Relaxed structures from a DFT study of SiH2OC(CH3)(CHC(CH3)(O)) adsorbed on Si-terminated CoSi2(111)

They can include metastable forms and reference structures, such as a clean host or a free molecule. Learned potentials proposed many of the starting structures, and made any amorphous part.

A slab (C5Co36H9O2Si73), relaxed in rev-vdW-DF2 with the first 54 atoms held:
125
Lattice="11.3475 0 0 -5.6737 9.8272 0 0 0 27.5" pbc="T T F"
Si 0 2.184 6
Si 3.783 2.184 6
Si 7.565 2.184 6
Si -1.891 5.46 6
Si 1.891 5.46 6
Si 5.674 5.46 6
Si -3.782 8.735 6
Si 0 8.735 6
Si 3.783 8.735 6
Co 1.891 1.092 6.772
Co 5.674 1.092 6.772
Co 9.456 1.092 6.772
Co 0 4.368 6.772
Co 3.783 4.368 6.772
Co 7.565 4.368 6.772
Co -1.891 7.643 6.772
Co 1.891 7.643 6.772
Co 5.674 7.643 6.772
Si 0 0 7.544
Si 3.783 0 7.544
Si 7.565 0 7.544
Si -1.891 3.276 7.544
Si 1.891 3.276 7.544
Si 5.674 3.276 7.544
Si -3.783 6.552 7.544
Si 0 6.552 7.544
Si 3.783 6.552 7.544
Si 1.891 1.092 9.088
Si 5.674 1.092 9.088
Si 9.456 1.092 9.088
Si 0 4.368 9.088
Si 3.783 4.368 9.088
Si 7.565 4.368 9.088
Si -1.891 7.643 9.088
Si 1.891 7.643 9.088
Si 5.674 7.643 9.088
Co 0 0 9.861
Co 3.783 0 9.861
Co 7.565 0 9.861
Co -1.891 3.276 9.861
Co 1.891 3.276 9.861
Co 5.674 3.276 9.861
Co -3.783 6.552 9.861
Co 0 6.552 9.861
Co 3.783 6.552 9.861
Si 0 2.184 10.633
Si 3.783 2.184 10.633
Si 7.565 2.184 10.633
Si -1.891 5.46 10.633
Si 1.891 5.46 10.633
Si 5.674 5.46 10.633
Si -3.782 8.735 10.633
Si 0 8.735 10.633
Si 3.783 8.735 10.633
Si -1.874 3.261 12.185
Si 1.911 3.268 12.171
Si 5.7 3.277 12.191
Si -3.77 6.539 12.181
Si 0.018 6.539 12.188
Si 3.806 6.539 12.191
Si -5.657 9.801 12.18
Si -1.873 9.804 12.191
Si 1.923 9.809 12.195
Co 0.012 2.169 12.949
Co 3.813 2.178 12.938
Co 7.582 2.171 12.933
Co -1.881 5.448 12.931
Co 1.904 5.448 12.941
Co 5.689 5.459 12.95
Co 0.024 8.725 12.938
Co -3.771 8.71 12.975
Co 3.807 8.716 12.962
Si 1.905 1.088 13.593
Si 5.692 1.082 13.704
Si 9.471 1.079 13.693
Si 0.013 4.354 13.674
Si 3.789 4.36 13.695
Si 7.577 4.362 13.696
Si -1.875 7.629 13.691
Si 1.909 7.632 13.71
Si 5.686 7.633 13.759
Si 7.581 2.175 15.241
Si -1.867 5.441 15.23
Si 0.022 8.726 15.245
Si 0.011 2.166 15.289
Si 3.812 2.191 15.265
Si 1.888 5.451 15.252
Si 5.672 5.453 15.259
Si -3.813 8.672 15.313
Si 3.817 8.719 15.291
Co 1.93 1.059 15.815
Co 5.697 1.091 16.018
Co 9.462 1.074 15.982
Co 0.012 4.36 15.964
Co 3.772 4.357 15.995
Co 7.567 4.37 15.995
Co -1.872 7.627 15.984
Co 1.899 7.644 16.017
Co 5.661 7.6 16.155
Si -1.891 3.275 16.629
Si -1.874 9.813 16.594
Si 7.57 0.002 16.681
Si 1.863 3.229 16.735
Si 5.685 3.283 16.652
Si -3.699 6.516 16.744
Si 0.006 6.537 16.658
Si 3.713 6.508 16.682
Si 0.043 0.049 16.783
H -3.75 6.697 18.341
Si 5.821 7.32 18.32
O 1.7 2.864 18.389
C 0.362 0.164 18.781
H 4.32 2.576 18.964
C 2.309 1.834 19.065
H -0.615 2.067 19.134
C 1.743 0.609 19.174
H 9.63 0.662 19.185
H 5.5 6.19 19.242
O 5.879 8.64 19.303
C 10.636 1.019 19.45
C 3.598 2.213 19.716
H -3.367 9.69 19.741
H 4.042 1.368 20.256
H 3.427 3.045 20.418
H 10.765 0.967 20.543

A slab (C5Co36H9O2Si73), relaxed in rev-vdW-DF2 with the first 54 atoms held:
125
Lattice="11.3475 0 0 -5.6737 9.8272 0 0 0 27.5" pbc="T T F"
Si 0 2.184 6
Si 3.783 2.184 6
Si 7.565 2.184 6
Si -1.891 5.46 6
Si 1.891 5.46 6
Si 5.674 5.46 6
Si -3.782 8.735 6
Si 0 8.735 6
Si 3.783 8.735 6
Co 1.891 1.092 6.772
Co 5.674 1.092 6.772
Co 9.456 1.092 6.772
Co 0 4.368 6.772
Co 3.783 4.368 6.772
Co 7.565 4.368 6.772
Co -1.891 7.643 6.772
Co 1.891 7.643 6.772
Co 5.674 7.643 6.772
Si 0 0 7.544
Si 3.783 0 7.544
Si 7.565 0 7.544
Si -1.891 3.276 7.544
Si 1.891 3.276 7.544
Si 5.674 3.276 7.544
Si -3.783 6.552 7.544
Si 0 6.552 7.544
Si 3.783 6.552 7.544
Si 1.891 1.092 9.088
Si 5.674 1.092 9.088
Si 9.456 1.092 9.088
Si 0 4.368 9.088
Si 3.783 4.368 9.088
Si 7.565 4.368 9.088
Si -1.891 7.643 9.088
Si 1.891 7.643 9.088
Si 5.674 7.643 9.088
Co 0 0 9.861
Co 3.783 0 9.861
Co 7.565 0 9.861
Co -1.891 3.276 9.861
Co 1.891 3.276 9.861
Co 5.674 3.276 9.861
Co -3.783 6.552 9.861
Co 0 6.552 9.861
Co 3.783 6.552 9.861
Si 0 2.184 10.633
Si 3.783 2.184 10.633
Si 7.565 2.184 10.633
Si -1.891 5.46 10.633
Si 1.891 5.46 10.633
Si 5.674 5.46 10.633
Si -3.782 8.735 10.633
Si 0 8.735 10.633
Si 3.783 8.735 10.633
Si -1.868 3.288 12.191
Si 1.911 3.259 12.178
Si 5.704 3.27 12.183
Si -3.755 6.55 12.187
Si 0.012 6.543 12.183
Si 3.808 6.539 12.181
Si -5.638 9.791 12.188
Si -1.879 9.799 12.197
Si 1.905 9.788 12.195
Co 0.019 2.161 12.915
Co 3.81 2.18 12.911
Co 7.593 2.158 12.915
Co 1.908 5.443 12.918
Co 5.696 5.457 12.939
Co 3.808 8.708 12.938
Co -1.873 5.485 13.01
Co -3.754 8.709 13.005
Co 0.001 8.71 12.973
Si 1.911 1.083 13.68
Si 5.689 1.081 13.683
Si 9.481 1.069 13.677
Si 0.018 4.357 13.665
Si 3.799 4.364 13.687
Si 7.579 4.354 13.655
Si 1.901 7.619 13.693
Si 5.692 7.63 13.747
Si -1.878 7.648 13.834
Si 0.01 2.182 15.206
Si 3.799 2.209 15.197
Si 7.598 2.158 15.213
Si 1.906 5.423 15.214
Si 5.669 5.45 15.245
Si 3.788 8.703 15.24
Si -3.789 8.697 15.339
Si 0.002 8.707 15.3
Si -1.87 5.524 15.36
Co 0.013 4.342 15.946
Co 7.575 4.33 15.919
Co 1.894 1.1 15.966
Co 5.707 1.098 15.981
Co 9.486 1.056 15.979
Co 3.795 4.353 16.001
Co 1.882 7.609 15.988
Co 5.64 7.622 16.132
Co -1.859 7.735 16.28
Si 3.791 0.153 16.584
Si 9.469 3.243 16.598
Si 1.924 9.818 16.617
Si 0.031 0.063 16.723
Si 1.895 3.271 16.651
Si 5.688 3.27 16.652
Si 7.526 6.444 16.717
Si 3.717 6.49 16.666
Si 0.069 6.442 16.789
Si 5.507 7.919 18.311
H -5.507 9.683 18.351
O -0.307 6.473 18.48
C -2.41 7.73 18.488
C -3.484 6.668 18.617
C -1.02 7.638 18.62
H 0.72 8.907 18.726
H -2.801 8.718 18.762
H -2.207 4.961 19.004
O 6.715 7.282 19.256
H 4.371 8.145 19.255
C -0.232 8.737 19.255
H -0.786 9.681 19.329
H 7.423 4.728 19.441
C -3.094 5.449 19.428
H 0.027 8.387 20.27
H -2.862 5.753 20.463

A slab (C5Co36H9O2Si73), relaxed in rev-vdW-DF2 with the first 54 atoms held:
125
Lattice="11.3475 0 0 -5.6737 9.8272 0 0 0 27.5" pbc="T T F"
Si 0 2.184 6
Si 3.783 2.184 6
Si 7.565 2.184 6
Si -1.891 5.46 6
Si 1.891 5.46 6
Si 5.674 5.46 6
Si -3.782 8.735 6
Si 0 8.735 6
Si 3.783 8.735 6
Co 1.891 1.092 6.772
Co 5.674 1.092 6.772
Co 9.456 1.092 6.772
Co 0 4.368 6.772
Co 3.783 4.368 6.772
Co 7.565 4.368 6.772
Co -1.891 7.643 6.772
Co 1.891 7.643 6.772
Co 5.674 7.643 6.772
Si 0 0 7.544
Si 3.783 0 7.544
Si 7.565 0 7.544
Si -1.891 3.276 7.544
Si 1.891 3.276 7.544
Si 5.674 3.276 7.544
Si -3.783 6.552 7.544
Si 0 6.552 7.544
Si 3.783 6.552 7.544
Si 1.891 1.092 9.088
Si 5.674 1.092 9.088
Si 9.456 1.092 9.088
Si 0 4.368 9.088
Si 3.783 4.368 9.088
Si 7.565 4.368 9.088
Si -1.891 7.643 9.088
Si 1.891 7.643 9.088
Si 5.674 7.643 9.088
Co 0 0 9.861
Co 3.783 0 9.861
Co 7.565 0 9.861
Co -1.891 3.276 9.861
Co 1.891 3.276 9.861
Co 5.674 3.276 9.861
Co -3.783 6.552 9.861
Co 0 6.552 9.861
Co 3.783 6.552 9.861
Si 0 2.184 10.633
Si 3.783 2.184 10.633
Si 7.565 2.184 10.633
Si -1.891 5.46 10.633
Si 1.891 5.46 10.633
Si 5.674 5.46 10.633
Si -3.782 8.735 10.633
Si 0 8.735 10.633
Si 3.783 8.735 10.633
Si 5.689 3.25 12.184
Si -1.85 3.287 12.195
Si 1.919 3.26 12.186
Si 0.021 6.548 12.191
Si 3.812 6.538 12.175
Si -3.745 6.553 12.19
Si -5.619 9.81 12.188
Si -1.882 9.805 12.19
Si 1.892 9.813 12.187
Co 0.039 2.172 12.938
Co 3.791 2.163 12.946
Co 7.596 2.185 12.911
Co 5.7 5.431 12.915
Co 1.923 5.454 12.913
Co 3.8 8.731 12.909
Co -1.859 5.476 12.976
Co -3.736 8.717 13.046
Co -0.006 8.715 12.978
Si 5.684 7.622 13.629
Si 5.692 1.089 13.667
Si 9.479 1.086 13.661
Si 0.03 4.364 13.697
Si 3.802 4.354 13.692
Si 7.587 4.373 13.693
Si 1.902 7.636 13.687
Si 1.909 1.079 13.764
Si -1.867 7.632 13.841
Si 0.018 2.178 15.24
Si 7.58 2.212 15.21
Si 5.672 5.443 15.222
Si 1.936 5.455 15.196
Si 3.757 8.732 15.198
Si 3.773 2.195 15.258
Si -1.875 5.479 15.307
Si -0.008 8.737 15.308
Si -3.703 8.723 15.398
Co 5.7 1.125 15.939
Co 9.459 1.099 15.949
Co 5.657 7.641 15.876
Co 0.025 4.345 15.996
Co 3.794 4.369 16.006
Co 7.579 4.402 15.993
Co 1.91 7.651 15.996
Co 1.872 1.118 16.151
Co -1.809 7.582 16.298
Si 7.584 0.022 16.624
Si 9.454 3.255 16.623
Si 0.146 6.471 16.626
Si 3.802 6.56 16.643
Si 5.591 9.762 16.639
Si 3.846 0.112 16.742
Si 1.919 3.343 16.694
Si 5.698 3.296 16.665
Si 7.43 6.571 16.776
Si 1.441 0.93 18.315
H 5.732 9.681 18.276
O -3.767 6.951 18.458
C -1.59 8.071 18.544
C -2.407 6.944 18.641
C -1.895 9.546 18.648
H -2.263 4.795 18.741
H -0.551 7.859 18.82
H 5.836 0.234 19.145
O -3.188 9.825 19.204
H 0.718 1.817 19.277
C -1.898 5.688 19.273
H -0.804 5.655 19.349
C 4.817 0.431 19.507
H 4.651 1.518 19.475
H -2.33 5.652 20.289
H 4.729 0.087 20.551

A slab (C5Co36H9O2Si73), relaxed in rev-vdW-DF2 with the first 54 atoms held:
125
Lattice="11.3475 0 0 -5.6737 9.8272 0 0 0 27.5" pbc="T T F"
Si 0 2.184 6
Si 3.783 2.184 6
Si 7.565 2.184 6
Si -1.891 5.46 6
Si 1.891 5.46 6
Si 5.674 5.46 6
Si -3.782 8.735 6
Si 0 8.735 6
Si 3.783 8.735 6
Co 1.891 1.092 6.772
Co 5.674 1.092 6.772
Co 9.456 1.092 6.772
Co 0 4.368 6.772
Co 3.783 4.368 6.772
Co 7.565 4.368 6.772
Co -1.891 7.643 6.772
Co 1.891 7.643 6.772
Co 5.674 7.643 6.772
Si 0 0 7.544
Si 3.783 0 7.544
Si 7.565 0 7.544
Si -1.891 3.276 7.544
Si 1.891 3.276 7.544
Si 5.674 3.276 7.544
Si -3.783 6.552 7.544
Si 0 6.552 7.544
Si 3.783 6.552 7.544
Si 1.891 1.092 9.088
Si 5.674 1.092 9.088
Si 9.456 1.092 9.088
Si 0 4.368 9.088
Si 3.783 4.368 9.088
Si 7.565 4.368 9.088
Si -1.891 7.643 9.088
Si 1.891 7.643 9.088
Si 5.674 7.643 9.088
Co 0 0 9.861
Co 3.783 0 9.861
Co 7.565 0 9.861
Co -1.891 3.276 9.861
Co 1.891 3.276 9.861
Co 5.674 3.276 9.861
Co -3.783 6.552 9.861
Co 0 6.552 9.861
Co 3.783 6.552 9.861
Si 0 2.184 10.633
Si 3.783 2.184 10.633
Si 7.565 2.184 10.633
Si -1.891 5.46 10.633
Si 1.891 5.46 10.633
Si 5.674 5.46 10.633
Si -3.782 8.735 10.633
Si 0 8.735 10.633
Si 3.783 8.735 10.633
Si -1.872 3.25 12.185
Si 1.891 3.269 12.194
Si 5.718 3.25 12.19
Si -3.763 6.539 12.178
Si 0.025 6.54 12.18
Si 3.793 6.565 12.187
Si -1.858 9.815 12.183
Si 1.925 9.815 12.189
Si 5.681 9.813 12.198
Co 3.799 2.181 12.917
Co -1.875 5.447 12.918
Co 5.685 5.449 12.911
Co 1.904 5.46 12.936
Co -3.751 8.724 12.912
Co 0.031 8.718 12.939
Co 0.001 2.161 12.97
Co 7.613 2.154 13.014
Co 3.794 8.742 13.005
Si 1.906 1.082 13.686
Si 5.687 1.079 13.655
Si 0.002 4.36 13.694
Si 3.792 4.372 13.677
Si 7.581 4.363 13.665
Si -1.869 7.632 13.686
Si 1.906 7.638 13.748
Si 5.692 7.636 13.68
Si 9.482 1.077 13.835
Si 3.787 2.206 15.215
Si -1.904 5.471 15.214
Si 1.877 5.464 15.24
Si 5.69 5.451 15.204
Si -3.743 8.719 15.197
Si 0 8.721 15.245
Si -0.009 2.182 15.298
Si 3.756 8.729 15.34
Si 7.644 2.153 15.363
Co 5.658 1.105 15.918
Co 7.559 4.379 15.946
Co 1.923 1.104 15.984
Co -0.025 4.36 15.988
Co 3.776 4.396 15.977
Co -1.886 7.648 16.001
Co 5.689 7.626 15.967
Co 1.861 7.611 16.134
Co 9.561 1.061 16.276
Si 1.906 3.302 16.618
Si 5.658 3.296 16.6
Si -5.53 9.747 16.585
Si 3.789 0.007 16.654
Si 7.464 0.009 16.716
Si -0.078 6.508 16.668
Si 3.855 6.534 16.724
Si -3.778 6.551 16.652
Si -1.946 3.384 16.792
Si 2.051 7.355 18.313
H 3.745 6.754 18.351
C 9.284 0.593 18.489
O 9.244 3.04 18.482
C 7.827 0.193 18.616
C 9.898 1.842 18.626
H 0.516 2.723 18.731
H 4.27 9.587 18.761
H 6.976 2.15 18.997
H 0.441 1.028 19.329
C -0.104 1.977 19.258
H 1.679 6.261 19.259
O 2.112 8.72 19.258
H 5.926 0.774 19.439
C 6.964 1.139 19.425
H -0.277 2.373 20.274
H 7.342 1.193 20.459

A slab (C5Co36H9O2Si73), relaxed in rev-vdW-DF2 with the first 54 atoms held:
125
Lattice="11.3475 0 0 -5.6737 9.8272 0 0 0 27.5" pbc="T T F"
Si 0 2.184 6
Si 3.783 2.184 6
Si 7.565 2.184 6
Si -1.891 5.46 6
Si 1.891 5.46 6
Si 5.674 5.46 6
Si -3.782 8.735 6
Si 0 8.735 6
Si 3.783 8.735 6
Co 1.891 1.092 6.772
Co 5.674 1.092 6.772
Co 9.456 1.092 6.772
Co 0 4.368 6.772
Co 3.783 4.368 6.772
Co 7.565 4.368 6.772
Co -1.891 7.643 6.772
Co 1.891 7.643 6.772
Co 5.674 7.643 6.772
Si 0 0 7.544
Si 3.783 0 7.544
Si 7.565 0 7.544
Si -1.891 3.276 7.544
Si 1.891 3.276 7.544
Si 5.674 3.276 7.544
Si -3.783 6.552 7.544
Si 0 6.552 7.544
Si 3.783 6.552 7.544
Si 1.891 1.092 9.088
Si 5.674 1.092 9.088
Si 9.456 1.092 9.088
Si 0 4.368 9.088
Si 3.783 4.368 9.088
Si 7.565 4.368 9.088
Si -1.891 7.643 9.088
Si 1.891 7.643 9.088
Si 5.674 7.643 9.088
Co 0 0 9.861
Co 3.783 0 9.861
Co 7.565 0 9.861
Co -1.891 3.276 9.861
Co 1.891 3.276 9.861
Co 5.674 3.276 9.861
Co -3.783 6.552 9.861
Co 0 6.552 9.861
Co 3.783 6.552 9.861
Si 0 2.184 10.633
Si 3.783 2.184 10.633
Si 7.565 2.184 10.633
Si -1.891 5.46 10.633
Si 1.891 5.46 10.633
Si 5.674 5.46 10.633
Si -3.782 8.735 10.633
Si 0 8.735 10.633
Si 3.783 8.735 10.633
Si -1.855 3.286 12.195
Si 1.908 3.256 12.178
Si 5.688 3.257 12.183
Si 0.013 6.54 12.184
Si 3.803 6.535 12.178
Si -3.752 6.552 12.194
Si -5.63 9.809 12.192
Si -1.881 9.806 12.183
Si 1.887 9.795 12.191
Co 0.028 2.171 12.934
Co 3.788 2.167 12.95
Co 7.595 2.17 12.916
Co 1.908 5.443 12.921
Co 5.694 5.444 12.913
Co 3.802 8.72 12.916
Co -1.869 5.477 12.975
Co -3.746 8.718 12.988
Co -0.021 8.702 13.01
Si 5.686 1.085 13.638
Si 1.906 1.083 13.741
Si 9.482 1.079 13.673
Si 0.024 4.365 13.702
Si 3.792 4.357 13.676
Si 7.583 4.362 13.68
Si 1.905 7.628 13.665
Si 5.691 7.631 13.696
Si -1.893 7.628 13.844
Si 0.025 2.194 15.237
Si 7.6 2.173 15.214
Si 5.664 5.437 15.197
Si 1.924 5.469 15.219
Si 3.793 8.724 15.207
Si 3.763 2.198 15.263
Si -1.852 5.478 15.308
Si -3.753 8.744 15.31
Si -0.05 8.676 15.358
Co 5.703 1.1 15.891
Co 1.912 7.644 15.946
Co 9.487 1.088 15.975
Co 7.586 4.341 15.974
Co 0.039 4.381 15.999
Co 3.801 4.371 15.976
Co 5.673 7.639 16.002
Co 1.871 1.103 16.121
Co -1.962 7.58 16.334
Si 7.595 0.006 16.591
Si -1.861 3.258 16.625
Si 5.691 3.27 16.624
Si 7.437 6.459 16.603
Si 3.847 0.088 16.693
Si 3.784 6.551 16.653
Si 5.626 9.785 16.655
Si 1.931 3.362 16.751
Si 0.121 6.537 16.806
Si 1.731 1.367 18.31
H 2.139 3.104 18.379
O -0.101 6.922 18.472
C -1.485 6.998 18.549
C -2.209 8.202 18.468
C -1.764 9.647 18.606
H -1.786 4.862 18.732
H -3.269 8.089 18.72
H 0.345 9.298 18.957
H 0.584 1.628 19.229
C -2.082 5.801 19.225
O 2.844 0.564 19.252
H -3.177 5.846 19.295
C 5.187 0.048 19.382
H 5.449 1.116 19.366
H -1.659 5.779 20.245
H -0.63 9.554 20.427
